Relaxed crystal structures

VO2 (C2/m), relaxed in r2SCAN:
{"group": "C2/m", "cell": {"a": 14.848, "b": 3.71, "c": 12.063, "beta": 119.08}, "sites": [["V", "4i", 0.2678, 0, 0.1777], ["V", "4i", 0.3174, 0, 0.4468], ["V", "4i", 0.3598, 0, 0.7136], ["V", "4i", 0.3992, 0, 0.9983], ["O", "4i", 0.341, 0, 0.1084], ["O", "4i", 0.3741, 0, 0.3577], ["O", "4i", 0.4172, 0, 0.6241], ["O", "4i", 0.464, 0, 0.8822], ["O", "4i", 0.1298, 0, 0.0311], ["O", "4i", 0.1808, 0, 0.2908], ["O", "4i", 0.2222, 0, 0.5555], ["O", "4i", 0.265, 0, 0.8208]]}

VO2 (Pnma), relaxed in r2SCAN:
{"group": "Pbnm", "cell": {"a": 4.653, "b": 9.19, "c": 3}, "sites": [["V", "4c", -0.0339, 0.1353, 0.25], ["O", "4c", 0.2163, 0.7748, 0.25], ["O", "4c", 0.8029, 0.9619, 0.25]]}

VO2 (P42/mnm), relaxed in PBEsol:
{"group": "P4_2/mnm", "cell": {"a": 4.536, "c": 2.802}, "sites": [["V", "2a", 0, 0, 0], ["O", "4f", 0.2988, 0.2988, 0]]}
